Relaxed structures from a DFT study of interstitial H near the interface of Si4O5N2 on Si(001)

They can include metastable forms and reference structures, such as a clean host or a free molecule. Learned potentials proposed many of the starting structures, and made any amorphous part.

A periodic cell (H7N22O54Si154, charge +1), relaxed in r2SCAN:
237
Lattice="11.5491 0 0 0 11.5491 0 -0.5436 -0.5228 28.8671" pbc="T T T"
O 10.913 7.299 0.174
O 3.309 11.332 0.326
O 0.4 11.358 0.301
Si 10.306 11.424 0.499
Si 9.298 3.85 0.575
O 5.155 6.029 0.594
Si 4.951 11.258 0.627
Si 2.199 3.562 0.658
Si 4.576 7.539 0.654
Si 5.201 3.288 0.83
Si 9.468 7.454 1.01
Si 2.276 7.593 1.011
Si 1.85 11.357 1.119
Si 9.564 1.794 1.811
O 5.556 8.075 1.844
Si 5.475 5.242 2.038
Si 1.794 5.532 2.019
Si 9.555 9.588 1.96
Si 5.491 1.461 2.137
Si 1.841 1.832 2.233
Si 9.378 5.522 2.234
Si 5.538 9.668 2.285
Si 1.822 9.427 2.375
Si 7.588 1.727 3.261
Si 11.356 1.866 3.409
Si 7.39 5.613 3.419
Si 11.406 5.567 3.424
Si 7.62 9.66 3.387
Si 3.651 5.568 3.502
Si 11.342 9.461 3.509
Si 3.702 1.73 3.629
Si 3.692 9.573 3.736
Si 7.501 3.656 4.731
Si 7.501 7.619 4.702
Si 7.587 -0.059 4.816
Si 11.359 7.506 4.808
Si 11.368 11.454 4.776
Si 3.704 3.694 4.911
Si 11.384 3.711 4.854
Si 3.702 7.52 4.87
Si 3.646 11.454 5.048
Si 9.411 7.542 6.131
Si 1.671 -0.107 6.247
Si 9.484 -0.098 6.185
Si 1.751 3.692 6.23
Si 5.648 3.68 6.211
Si 9.42 3.71 6.155
Si 1.739 7.542 6.181
Si 5.644 7.565 6.18
Si 5.662 11.434 6.217
Si 5.655 5.635 7.545
Si 9.425 5.639 7.533
Si 1.713 9.483 7.529
Si 5.623 9.49 7.546
Si 9.45 9.489 7.503
Si 1.73 1.789 7.603
Si 5.632 1.775 7.587
Si 9.465 1.803 7.559
Si 1.75 5.637 7.571
Si 3.684 1.764 8.911
Si 7.549 1.77 8.928
Si 11.373 1.791 8.948
Si 3.705 5.642 8.907
Si 7.541 5.64 8.941
Si 11.36 5.642 8.917
Si 3.654 9.508 8.862
Si 7.545 9.501 8.903
Si 11.363 9.498 8.897
Si 3.669 7.608 10.242
Si 3.665 -0.155 10.274
Si -0.168 -0.147 10.302
Si 7.538 -0.143 10.307
Si -0.166 3.707 10.284
Si 3.691 3.687 10.251
Si 7.535 3.689 10.262
Si -0.17 7.599 10.262
Si 7.544 7.593 10.271
Si 5.577 -0.128 11.643
Si 9.448 3.646 11.607
Si 1.778 3.671 11.627
Si 5.611 3.685 11.61
Si 1.754 7.576 11.638
Si 9.473 7.614 11.626
Si 5.593 7.675 11.595
Si 1.77 -0.148 11.677
Si 9.466 -0.143 11.675
Si 9.497 5.613 12.83
Si 5.568 5.697 12.814
Si 1.756 5.608 12.947
Si 5.567 1.777 13.022
Si 1.75 1.774 13.057
Si 9.445 1.768 13.053
Si 1.805 9.479 13.06
Si 9.462 9.506 13.068
Si 5.655 9.553 13.078
Si 7.532 5.762 14.029
Si -0.203 5.431 14.249
Si 3.715 5.669 14.264
Si -0.181 1.706 14.434
Si 7.485 1.727 14.386
Si 3.67 1.848 14.443
Si -0.138 9.459 14.399
Si 3.738 9.567 14.47
Si 7.574 9.65 14.514
Si 7.328 3.86 15.292
Si -0.184 7.383 15.492
Si 7.566 7.555 15.55
Si 4.034 7.549 15.67
Si -0.183 -0.22 15.829
Si 3.737 -0.052 15.84
Si -0.289 3.599 15.836
Si 3.61 3.853 15.763
Si 7.625 -0.004 16.073
H 2.816 7.319 16.653
Si 9.054 3.856 16.769
Si 5.632 4.442 16.819
Si 9.467 7.078 16.794
Si 5.888 6.779 16.955
Si 1.743 0.172 17.056
H 1.722 1.672 17.071
Si 1.666 4.298 17.096
Si 1.343 6.761 17.097
Si 5.584 -0.034 17.329
N 9.295 5.424 17.431
Si 9.679 -0.034 17.496
O 8.296 2.759 17.798
O 5.35 10.104 18.201
O 1.256 7.834 18.309
O 6.039 3.952 18.363
N 9.755 7.636 18.422
O 10.245 1.124 18.545
N 5.648 1.341 18.453
O 6.323 6.988 18.512
O 9.473 10.235 18.473
Si 6.898 2.595 18.635
O 1.981 3.673 18.575
Si 9.701 6.009 18.971
Si 1.841 -0.061 19.399
Si 9.382 8.941 19.441
O 11.154 5.476 19.466
O 3.386 8.659 19.517
Si 4.417 9.926 19.547
N 3.559 -0.114 19.628
Si 4.539 1.309 19.823
Si 1.787 8.376 19.75
Si 7.15 7.058 19.916
N 1.038 1.473 19.983
N 7.8 8.662 20.037
Si 10.857 1.32 20.058
O 7.401 2.317 20.135
Si 1.919 3.018 20.069
N 8.49 5.914 20.143
N 1.186 9.991 20.104
N 3.482 2.512 20.597
O 1.373 7.092 20.732
O 7.543 -0.309 20.811
O 10.376 9.017 20.773
O 5.398 9.675 20.804
O 10.578 -0.014 20.918
O 10.141 2.506 20.905
Si 0.444 5.696 20.854
H 6.13 6.819 20.935
O 1.316 4.283 20.988
Si 7.001 9.738 21.087
Si -0.119 10.198 21.218
Si 7.048 1.177 21.261
N 5.367 1.147 21.37
Si 9.008 5.641 21.76
N 10.743 5.863 22.047
H 2.906 0.51 22.109
Si 3.881 1.603 22.106
O 8.612 4.15 22.241
Si 9.253 2.671 22.283
O 8.006 1.638 22.474
O 8.087 6.705 22.556
O 7.299 9.274 22.619
O 0.517 10.392 22.7
Si 7.219 7.818 23.337
O 5.634 7.426 23.375
O 10.189 2.453 23.568
O 3.945 2.053 23.667
Si 10.959 6.164 23.741
H 1.188 4.663 23.79
O 10.807 7.75 24.082
Si 1.005 10.904 24.193
N 0.86 5.46 24.32
O 3.224 8.102 24.342
O 2.516 -0.062 24.383
H 7.072 4.378 24.35
O 9.633 5.54 24.459
O 0.063 0.575 24.658
Si 4.701 7.518 24.698
Si 3.581 1.044 24.939
N 7.834 7.753 24.932
Si 10.486 1.684 24.959
N 0.876 9.494 25.143
N 7.103 4.959 25.176
Si 8.378 6.089 25.333
O 4.918 0.278 25.43
O 4.593 6.034 25.384
Si 10.904 8.764 25.355
O 9.788 9.927 25.428
O 9.203 0.935 25.601
Si 2.197 8.512 25.553
N 5.377 8.627 25.827
O 10.989 2.811 25.988
Si 1.35 5.556 25.978
Si 7.058 8.839 26.046
N 7.273 10.56 26.028
O 3.026 1.955 26.152
Si 5.727 5.152 26.175
O 1.805 7.086 26.218
Si 8.9 11.027 26.243
O 2.476 4.476 26.404
Si 5.937 -0.072 26.663
O 10.874 7.925 26.731
O 2.959 9.389 26.664
N 5.096 3.678 26.8
Si 3.403 3.294 27.025
N 0.007 5.268 27.023
N 8.869 6.16 26.955
Si 4.455 9.111 27.179
O 6.496 1.306 27.308
Si -0.393 3.63 27.364
O 6.291 6.043 27.422
Si 10.458 6.52 27.437
O 7.455 8.389 27.562
O 9.231 11.022 27.834
Si 6.083 2.761 27.932
N 5.104 10.547 27.887
Si 7.623 6.802 27.958
O 0.728 2.836 28.202
O 4.379 7.897 28.226
O 9.898 3.612 28.344
O 7.437 3.458 28.478
H 1.21 7.318 28.525
N 3.194 2.994 28.74

A periodic cell (H7N22O54Si154, net moment 1 μB), relaxed in r2SCAN:
237
Lattice="11.5491 0 0 0 11.5491 0 -0.5436 -0.5228 28.8671" pbc="T T T"
O 10.903 7.303 0.164
O 3.297 11.328 0.319
O 0.387 11.353 0.293
Si 10.293 11.424 0.49
Si 2.19 3.56 0.64
Si 9.29 3.852 0.577
O 5.145 6.028 0.588
Si 4.564 7.538 0.65
Si 4.939 11.255 0.623
Si 5.196 3.289 0.821
Si 9.457 7.452 1.002
Si 2.263 7.593 1.007
Si 1.838 11.354 1.113
Si 9.551 1.792 1.807
O 5.541 8.074 1.839
Si 5.462 5.241 2.034
Si 1.778 5.528 2.006
Si 9.539 9.586 1.953
Si 5.478 1.461 2.13
Si 1.827 1.831 2.221
Si 9.359 5.524 2.232
Si 5.522 9.666 2.285
Si 1.808 9.427 2.372
Si 7.574 1.724 3.259
Si 11.344 1.861 3.404
Si 7.374 5.612 3.418
Si 11.392 5.562 3.417
Si 7.605 9.658 3.386
Si 3.632 5.562 3.494
Si 11.326 9.459 3.506
Si 3.685 1.728 3.621
Si 3.675 9.569 3.736
Si 7.484 3.653 4.729
Si 7.484 7.615 4.702
Si 7.57 -0.062 4.816
Si 11.367 3.707 4.849
Si 11.344 7.5 4.802
Si 11.35 11.451 4.778
Si 3.684 3.69 4.904
Si 3.683 7.513 4.864
Si 3.628 11.453 5.046
Si 9.397 7.532 6.127
Si 1.654 -0.11 6.249
Si 9.464 -0.102 6.19
Si 1.732 3.686 6.228
Si 5.627 3.677 6.205
Si 9.404 3.705 6.153
Si 1.722 7.535 6.178
Si 5.624 7.557 6.176
Si 5.644 11.431 6.218
Si 5.634 5.628 7.545
Si 9.408 5.631 7.533
Si 1.695 9.476 7.527
Si 5.601 9.481 7.541
Si 9.434 9.476 7.5
Si 1.71 1.787 7.606
Si 5.61 1.777 7.585
Si 9.443 1.802 7.563
Si 1.731 5.63 7.571
Si 3.665 1.762 8.915
Si 7.522 1.776 8.932
Si 3.684 5.637 8.91
Si 7.521 5.628 8.939
Si 11.342 5.635 8.921
Si 3.635 9.497 8.862
Si 7.525 9.479 8.894
Si 11.344 9.486 8.896
Si 11.351 1.788 8.953
Si 3.645 7.598 10.249
Si -0.187 -0.157 10.298
Si 3.648 -0.164 10.268
Si 7.513 -0.157 10.277
Si -0.187 3.703 10.294
Si 3.672 3.685 10.26
Si 7.51 3.692 10.283
Si -0.187 7.59 10.269
Si 7.515 7.572 10.273
Si 5.57 -0.162 11.623
Si 9.429 -0.156 11.647
Si 1.759 3.67 11.637
Si 5.581 3.695 11.636
Si 9.43 3.651 11.626
Si 5.566 7.65 11.606
Si 9.446 7.598 11.621
Si 1.753 -0.166 11.671
Si 1.734 7.57 11.655
Si 9.477 5.618 12.863
Si 5.498 5.7 12.877
Si 5.574 1.74 12.987
Si 9.425 1.742 13.035
Si 1.741 1.758 13.046
Si 1.737 5.599 12.97
Si 9.415 9.502 13.039
Si 1.791 9.477 13.074
Si 5.619 9.534 13.075
Si 7.497 5.785 14.043
Si -0.211 5.462 14.284
Si -0.202 1.686 14.409
Si 7.471 1.729 14.378
Si 3.692 1.801 14.396
Si 3.643 5.703 14.357
Si -0.196 9.453 14.355
Si 3.732 9.505 14.49
Si 7.541 9.631 14.505
Si 7.309 3.868 15.283
Si -0.173 7.427 15.511
Si 7.505 7.557 15.592
Si 3.644 3.768 15.717
Si -0.175 -0.244 15.814
Si 3.726 -0.083 15.824
Si 11.226 3.579 15.793
Si 3.737 7.564 15.868
Si 7.614 -0.01 16.056
Si 9.041 3.863 16.748
Si 5.614 4.453 16.815
Si 9.461 7.1 16.78
Si 1.657 7.226 16.922
H 1.743 1.777 16.997
Si 1.721 3.306 16.993
Si 5.758 6.814 16.956
Si 1.767 11.216 17.05
Si 5.573 -0.034 17.319
N 9.279 5.434 17.403
H 1.727 5.807 17.375
Si 9.682 -0.039 17.474
O 8.292 2.764 17.783
O 1.274 8.135 18.229
O 5.357 10.116 18.216
N 5.646 1.352 18.443
O 6.038 3.962 18.359
N 9.756 7.635 18.422
O 10.237 1.126 18.527
O 6.277 6.983 18.509
O 9.472 10.238 18.464
Si 6.896 2.604 18.618
O 1.98 3.679 18.573
Si 9.689 6.003 18.944
Si 1.84 -0.051 19.384
Si 9.382 8.943 19.43
O 11.114 5.43 19.455
N 3.559 -0.09 19.619
O 3.4 8.68 19.591
Si 4.419 9.948 19.559
Si 1.781 8.447 19.724
Si 4.541 1.325 19.812
N 1.037 1.483 19.949
Si 7.13 7.065 19.89
Si 10.855 1.333 20.032
N 7.794 8.667 20.02
O 7.408 2.324 20.118
Si 1.921 3.027 20.065
N 8.473 5.92 20.123
N 1.197 10.043 20.171
N 3.481 2.52 20.607
O 1.34 7.111 20.629
O 7.561 -0.3 20.81
Si 0.438 5.707 20.798
O 10.364 9.048 20.772
O 5.408 9.715 20.818
O 10.566 0.021 20.921
O 10.151 2.527 20.883
H 6.134 6.838 20.938
O 1.324 4.304 20.974
Si 7.012 9.748 21.075
Si 7.057 1.186 21.244
Si -0.137 10.231 21.229
N 5.377 1.161 21.36
Si 9.012 5.652 21.73
N 10.75 5.883 22.023
H 2.924 0.499 22.109
Si 3.889 1.602 22.097
O 8.632 4.163 22.235
Si 9.265 2.68 22.261
O 8.014 1.655 22.459
O 8.095 6.701 22.556
O 7.314 9.278 22.61
O 0.451 10.422 22.736
Si 7.226 7.822 23.32
O 5.637 7.436 23.368
O 10.2 2.441 23.549
O 3.949 2.051 23.663
H 1.263 4.746 23.735
Si 10.96 6.175 23.714
O 10.803 7.76 24.069
Si 0.986 10.918 24.21
H 7.071 4.391 24.328
N 0.858 5.473 24.311
O 3.221 8.102 24.34
O 2.505 -0.057 24.382
O 9.647 5.548 24.456
O 0.067 0.592 24.717
Si 4.701 7.52 24.687
Si 3.575 1.044 24.929
N 7.833 7.755 24.922
Si 10.469 1.694 24.955
N 0.872 9.497 25.149
N 7.107 4.959 25.163
Si 8.383 6.092 25.317
Si 10.898 8.767 25.344
O 4.906 0.271 25.429
O 4.595 6.032 25.367
O 9.784 9.932 25.422
O 9.18 0.937 25.581
Si 2.193 8.515 25.55
N 5.374 8.623 25.823
O 10.932 2.831 25.99
Si 1.346 5.562 25.967
Si 7.055 8.837 26.036
N 7.265 10.558 26.022
O 3.024 1.959 26.144
Si 5.729 5.151 26.16
O 1.807 7.089 26.221
Si 8.89 11.031 26.231
O 2.475 4.481 26.392
Si 5.927 -0.077 26.658
O 10.865 7.928 26.721
O 2.96 9.392 26.659
N 5.095 3.679 26.789
N 8.865 6.158 26.944
Si 3.4 3.298 27.014
N 0.005 5.275 27.015
Si 4.453 9.106 27.175
O 6.485 1.303 27.302
Si -0.404 3.641 27.361
O 6.287 6.04 27.411
Si 10.451 6.524 27.427
O 7.451 8.386 27.553
O 9.223 11.033 27.823
Si 6.08 2.761 27.922
Si 7.619 6.799 27.946
N 5.1 10.542 27.886
O 0.729 2.836 28.174
O 4.372 7.891 28.22
O 9.913 3.637 28.376
O 7.444 3.449 28.454
H 1.2 7.323 28.52
N 3.19 2.996 28.729

A periodic cell (H7N22O54Si154, charge +1), relaxed in r2SCAN:
237
Lattice="11.5491 0 0 0 11.5491 0 -0.5436 -0.5228 28.8671" pbc="T T T"
O 10.916 7.297 0.156
O 3.308 11.324 0.322
O 0.404 11.352 0.297
Si 9.304 3.837 0.542
Si 10.311 11.418 0.502
O 5.151 6.025 0.585
Si 4.574 7.537 0.648
Si 4.949 11.256 0.629
Si 2.19 3.564 0.674
Si 5.183 3.282 0.83
Si 9.476 7.451 1.007
Si 2.276 7.586 1.014
Si 1.852 11.352 1.121
Si 9.567 1.791 1.803
O 5.564 8.073 1.826
Si 5.477 5.237 2.03
Si 1.8 5.53 2.033
Si 9.561 9.581 1.962
Si 5.488 1.458 2.138
Si 1.843 1.824 2.24
Si 9.401 5.507 2.211
Si 5.543 9.662 2.283
Si 1.823 9.422 2.376
Si 7.59 1.718 3.258
Si 11.355 1.856 3.41
Si 7.405 5.596 3.4
Si 11.411 5.557 3.43
Si 7.623 9.649 3.387
Si 3.66 5.56 3.507
Si 11.346 9.453 3.514
Si 3.702 1.72 3.636
Si 3.695 9.562 3.735
Si 7.503 3.647 4.727
Si 7.507 7.601 4.694
Si 7.589 -0.069 4.814
Si 11.36 7.496 4.812
Si 11.367 11.445 4.781
Si 3.705 3.685 4.915
Si 11.383 3.699 4.859
Si 3.705 7.511 4.873
Si 3.647 11.441 5.051
Si 9.411 7.528 6.132
Si 9.482 -0.111 6.189
Si 1.751 3.679 6.235
Si 5.651 3.669 6.212
Si 9.418 3.697 6.159
Si 1.741 7.529 6.185
Si 5.65 7.55 6.178
Si 5.664 11.421 6.218
Si 1.672 11.431 6.252
Si 5.654 5.623 7.548
Si 9.423 5.625 7.536
Si 1.712 9.47 7.533
Si 5.625 9.476 7.546
Si 9.448 9.474 7.505
Si 1.729 1.777 7.61
Si 5.632 1.763 7.589
Si 9.459 1.789 7.566
Si 1.749 5.624 7.577
Si 3.686 1.75 8.917
Si 7.542 1.755 8.939
Si 3.703 5.629 8.912
Si 7.539 5.627 8.945
Si 11.357 5.627 8.923
Si 3.654 9.491 8.865
Si 7.544 9.485 8.905
Si 11.36 9.48 8.9
Si 11.368 1.776 8.954
Si -0.173 -0.165 10.306
Si 3.665 -0.173 10.278
Si 7.529 -0.165 10.314
Si -0.173 3.691 10.291
Si 3.691 3.673 10.258
Si 7.527 3.678 10.27
Si -0.172 7.583 10.269
Si 3.664 7.593 10.25
Si 7.536 7.579 10.276
Si 9.438 3.642 11.616
Si 1.774 3.657 11.63
Si 5.606 3.681 11.624
Si 1.75 7.556 11.649
Si 9.465 7.603 11.628
Si 5.588 7.655 11.605
Si 1.766 -0.173 11.678
Si 5.571 -0.165 11.656
Si 9.459 -0.159 11.679
Si 9.482 5.61 12.842
Si 5.547 5.69 12.842
Si 5.574 1.752 13.01
Si 1.757 5.584 12.958
Si 1.748 1.752 13.051
Si 9.438 1.756 13.053
Si 1.803 9.461 13.072
Si 5.621 9.52 13.105
Si 9.448 9.492 13.074
Si 7.52 5.768 14.046
Si -0.213 5.437 14.248
Si 3.7 5.662 14.296
Si -0.187 1.719 14.429
Si 7.481 1.716 14.392
Si 3.682 1.814 14.421
Si -0.151 9.417 14.396
Si 3.714 9.452 14.514
Si 7.557 9.613 14.518
Si 7.327 3.852 15.291
Si -0.127 7.363 15.531
Si 7.533 7.542 15.599
Si 3.617 3.799 15.741
Si -0.21 -0.229 15.798
Si 3.754 -0.103 15.796
Si -0.271 3.612 15.838
Si 3.746 7.466 15.854
Si 7.607 -0.034 16.075
Si 9.059 3.854 16.757
Si 5.62 4.438 16.802
Si 9.49 7.076 16.784
Si 1.704 6.844 16.885
Si 5.779 6.789 16.949
Si 1.75 0.22 16.955
H 1.723 1.718 17.006
Si 1.707 4.357 17.053
Si 5.564 -0.052 17.331
N 9.278 5.424 17.426
Si 9.669 -0.038 17.485
O 8.298 2.752 17.796
O 1.427 7.795 18.233
O 5.301 10.106 18.244
O 6.028 3.943 18.355
N 9.782 7.627 18.438
N 5.635 1.331 18.456
O 6.253 6.976 18.519
O 9.565 10.225 18.495
O 10.234 1.113 18.555
Si 6.893 2.595 18.618
O 1.989 3.739 18.566
Si 9.682 5.994 18.962
H 0.366 9.861 19.082
Si 1.863 0.075 19.277
Si 9.351 8.919 19.431
O 11.114 5.424 19.477
Si 4.412 9.958 19.61
N 3.523 -0.097 19.672
Si 1.844 8.244 19.698
O 3.391 8.685 19.719
Si 4.538 1.333 19.825
N 1.033 1.518 19.945
Si 7.107 7.057 19.895
N 1.03 9.963 19.864
Si 10.85 1.352 20.05
Si 1.931 3.067 20.04
N 7.768 8.673 20.011
O 7.392 2.32 20.125
N 8.46 5.926 20.133
N 3.481 2.538 20.587
O 1.343 7.062 20.715
O 7.559 -0.295 20.811
Si 0.402 5.661 20.849
O 10.341 9.029 20.792
O 10.609 0.018 20.943
O 10.134 2.52 20.911
O 5.405 9.737 20.857
O 1.309 4.282 21.003
H 6.117 6.843 20.95
Si 7.014 9.755 21.093
Si -0.164 10.199 21.227
Si 7.042 1.188 21.254
N 5.359 1.16 21.371
Si 8.98 5.649 21.746
N 10.717 5.859 22.042
H 2.881 0.559 22.111
Si 3.875 1.634 22.106
O 8.583 4.16 22.231
Si 9.235 2.689 22.284
O 7.997 1.647 22.473
O 8.081 6.714 22.559
O 7.334 9.284 22.616
O 0.684 10.338 22.587
Si 7.223 7.831 23.34
O 5.635 7.453 23.369
O 10.168 2.487 23.572
O 3.95 2.071 23.67
Si 10.94 6.164 23.732
H 1.163 4.66 23.773
O 10.791 7.757 24.051
Si 1.044 10.884 24.14
H 7.061 4.382 24.348
N 0.847 5.464 24.302
O 3.225 8.103 24.328
O 2.532 -0.057 24.376
O 0.033 0.533 24.493
O 9.623 5.544 24.462
Si 4.704 7.527 24.695
Si 3.593 1.055 24.939
Si 10.512 1.667 24.922
N 7.829 7.76 24.935
N 0.875 9.486 25.094
N 7.092 4.962 25.174
Si 8.365 6.092 25.335
Si 10.898 8.759 25.335
O 4.929 0.289 25.425
O 4.591 6.042 25.375
O 9.79 9.925 25.42
Si 2.193 8.503 25.536
O 9.243 0.929 25.602
N 5.371 8.638 25.825
O -0.451 2.751 25.954
Si 1.337 5.547 25.962
N 7.278 10.568 26.028
Si 7.052 8.846 26.051
O 3.022 1.953 26.152
Si 5.718 5.156 26.177
O 1.797 7.079 26.198
Si 8.908 11.026 26.245
O 2.465 4.469 26.389
O 2.945 9.389 26.647
Si 5.94 -0.065 26.666
O 10.88 7.908 26.701
N 5.085 3.682 26.799
Si 3.393 3.296 27.028
N -0.011 5.246 26.998
N 8.858 6.164 26.953
Si 4.441 9.117 27.175
O 6.5 1.316 27.307
Si -0.392 3.598 27.332
O 6.284 6.053 27.417
Si 10.452 6.509 27.422
O 7.447 8.394 27.566
O 9.239 11.012 27.832
Si 6.067 2.764 27.938
N 5.095 10.553 27.88
Si 7.617 6.806 27.962
O 0.699 2.84 28.234
O 9.835 3.538 28.221
O 4.36 7.898 28.215
O 7.399 3.477 28.511
H 1.213 7.298 28.523
N 3.177 2.995 28.738

A periodic cell (H7N22O54Si154, charge -1), relaxed in r2SCAN:
237
Lattice="11.5491 0 0 0 11.5491 0 -0.5436 -0.5228 28.8671" pbc="T T T"
O 10.911 7.288 0.163
O 0.392 11.345 0.29
O 3.299 11.319 0.316
Si 10.297 11.413 0.495
Si 2.19 3.552 0.649
Si 9.294 3.836 0.564
O 5.138 6.019 0.585
Si 4.564 7.531 0.648
Si 4.942 11.248 0.622
Si 5.19 3.276 0.824
Si 9.467 7.445 1.006
Si 2.264 7.585 1.008
Si 1.841 11.347 1.114
Si 9.556 1.783 1.806
O 5.55 8.068 1.83
Si 5.463 5.232 2.031
Si 1.784 5.522 2.012
Si 9.548 9.577 1.958
Si 5.48 1.451 2.131
Si 1.83 1.822 2.226
Si 9.373 5.51 2.222
Si 5.529 9.659 2.282
Si 1.812 9.42 2.373
Si 7.578 1.717 3.259
Si 11.347 1.855 3.407
Si 7.383 5.602 3.409
Si 11.397 5.555 3.422
Si 7.611 9.65 3.387
Si 3.639 5.558 3.497
Si 11.334 9.453 3.511
Si 3.689 1.72 3.624
Si 3.682 9.564 3.733
Si 7.489 3.648 4.727
Si 7.492 7.606 4.7
Si 7.577 -0.068 4.816
Si 11.349 7.495 4.808
Si 11.357 11.446 4.781
Si 3.687 3.685 4.904
Si 11.371 3.7 4.853
Si 3.689 7.511 4.867
Si 3.634 11.445 5.046
Si 9.401 7.53 6.133
Si 9.471 -0.106 6.191
Si 1.738 3.683 6.231
Si 5.632 3.675 6.199
Si 9.407 3.7 6.157
Si 1.728 7.533 6.184
Si 5.631 7.555 6.178
Si 5.65 11.428 6.216
Si 1.661 -0.113 6.252
Si 5.637 5.623 7.541
Si 9.412 5.627 7.538
Si 1.702 9.475 7.533
Si 5.609 9.482 7.545
Si 9.439 9.477 7.506
Si 1.717 1.785 7.61
Si 5.614 1.777 7.578
Si 9.448 1.796 7.568
Si 1.736 5.627 7.575
Si 3.676 1.768 8.914
Si 7.521 1.772 8.927
Si 3.691 5.632 8.91
Si 7.519 5.625 8.938
Si 11.347 5.631 8.925
Si 3.643 9.499 8.869
Si 7.53 9.489 8.903
Si 11.351 9.486 8.902
Si 11.359 1.79 8.959
Si 3.653 7.594 10.248
Si -0.18 -0.154 10.305
Si 3.66 -0.153 10.271
Si 7.509 -0.146 10.296
Si -0.179 3.702 10.305
Si 3.669 3.685 10.268
Si 7.52 3.685 10.274
Si -0.18 7.587 10.272
Si 7.52 7.575 10.267
Si 5.592 3.684 11.623
Si 9.431 3.667 11.628
Si 9.446 7.594 11.614
Si 5.575 7.654 11.604
Si 5.563 -0.162 11.655
Si 1.769 -0.148 11.671
Si 9.434 -0.129 11.652
Si 1.76 3.69 11.663
Si 1.745 7.558 11.651
Si 5.536 5.689 12.846
Si 9.517 5.627 12.87
Si 5.566 1.754 13.012
Si 9.446 1.772 13.049
Si 1.713 5.614 13.005
Si 1.801 9.479 13.038
Si 9.416 9.508 13.007
Si 1.737 1.767 13.063
Si 5.604 9.517 13.108
Si 7.525 5.77 14.028
Si 3.691 5.665 14.304
Si -0.185 9.464 14.282
Si 7.483 1.723 14.379
Si 3.678 1.795 14.432
Si -0.222 5.616 14.354
Si -0.191 1.726 14.452
Si 3.696 9.442 14.522
Si 7.555 9.612 14.499
Si 7.341 3.86 15.285
Si 7.544 7.533 15.582
Si 3.624 3.79 15.736
Si -0.187 -0.259 15.776
Si 3.733 -0.121 15.819
Si -0.256 3.659 15.795
Si -0.064 7.686 15.781
Si 3.75 7.451 15.877
Si 7.623 -0.03 16.05
Si 9.09 3.863 16.741
Si 5.631 4.439 16.794
Si 9.497 7.1 16.788
H 0.134 8.906 16.813
Si 5.796 6.793 16.935
Si 1.732 0.148 17.011
Si 1.718 4.332 17.049
Si 1.749 6.793 16.963
H 1.755 1.648 17.053
Si 5.583 -0.065 17.315
N 9.304 5.43 17.415
Si 9.693 -0.073 17.464
O 8.318 2.762 17.78
O 5.37 10.097 18.24
O 6.045 3.939 18.345
N 5.657 1.329 18.431
O 1.519 7.598 18.375
O 10.25 1.09 18.524
O 6.29 6.968 18.503
N 9.737 7.622 18.451
O 9.435 10.232 18.483
Si 6.913 2.588 18.599
O 1.975 3.683 18.551
Si 9.697 5.996 18.957
Si 1.842 -0.091 19.348
Si 9.372 8.93 19.439
O 11.134 5.452 19.484
N 3.558 -0.117 19.623
Si 4.438 9.934 19.587
O 3.446 8.652 19.656
Si 4.54 1.309 19.787
Si 1.846 8.312 19.763
Si 7.133 7.044 19.885
Si 10.87 1.298 20.025
N 1.047 1.459 19.952
Si 1.916 3.016 20.027
N 7.788 8.647 20.044
O 7.413 2.301 20.106
N 8.472 5.893 20.133
N 1.191 9.942 20.056
N 3.481 2.51 20.574
O 7.574 -0.317 20.827
Si 0.443 5.686 20.846
O 1.351 7.094 20.815
O 10.356 9.014 20.785
O 10.614 -0.026 20.91
O 10.145 2.478 20.888
H 6.135 6.81 20.932
O 5.418 9.724 20.858
O 1.317 4.269 20.982
Si 7.022 9.734 21.094
Si 7.052 1.171 21.233
Si -0.099 10.169 21.176
N 5.371 1.151 21.344
Si 9.001 5.62 21.733
N 10.731 5.836 22.048
H 2.907 0.504 22.094
Si 3.88 1.599 22.069
O 8.615 4.131 22.236
Si 9.254 2.652 22.255
O 7.997 1.636 22.462
O 8.092 6.666 22.579
O 7.327 9.26 22.631
O 0.542 10.359 22.672
Si 7.23 7.8 23.326
O 5.639 7.417 23.372
O 3.945 2.039 23.644
O 10.184 2.432 23.552
H 1.272 4.743 23.728
Si 10.947 6.144 23.725
O 10.786 7.732 24.073
Si 1.007 10.879 24.158
H 7.073 4.369 24.343
N 0.853 5.452 24.315
O 3.222 8.082 24.337
O 2.514 -0.079 24.374
O 9.646 5.517 24.486
O 0.056 0.544 24.634
Si 4.703 7.506 24.688
Si 3.58 1.034 24.91
Si 10.488 1.662 24.934
N 7.829 7.736 24.933
N 0.872 9.474 25.125
N 7.104 4.941 25.176
Si 8.378 6.075 25.329
Si 10.898 8.745 25.34
O 4.914 0.267 25.418
O 4.595 6.022 25.377
O 9.783 9.909 25.428
Si 2.191 8.494 25.542
O 9.206 0.918 25.593
N 5.372 8.616 25.821
O 10.997 2.781 25.972
Si 1.344 5.542 25.966
Si 7.054 8.825 26.038
N 7.268 10.548 26.023
O 3.028 1.944 26.131
Si 5.727 5.139 26.17
O 1.808 7.07 26.22
Si 8.897 11.013 26.236
O 2.473 4.463 26.395
Si 5.929 -0.085 26.652
O 10.873 7.908 26.72
O 2.952 9.377 26.651
N 5.091 3.666 26.793
Si 3.398 3.279 27.012
N -0.001 5.25 27.009
N 8.861 6.149 26.955
Si 4.447 9.1 27.17
O 6.488 1.294 27.299
Si -0.4 3.609 27.344
O 6.286 6.03 27.419
Si 10.452 6.505 27.427
O 7.444 8.378 27.558
O 9.222 11.011 27.829
Si 6.074 2.747 27.927
N 5.094 10.536 27.878
Si 7.618 6.792 27.956
O 0.72 2.824 28.192
O 4.367 7.885 28.215
O 9.884 3.585 28.316
O 7.427 3.444 28.471
H 1.204 7.311 28.52
N 3.185 2.978 28.726
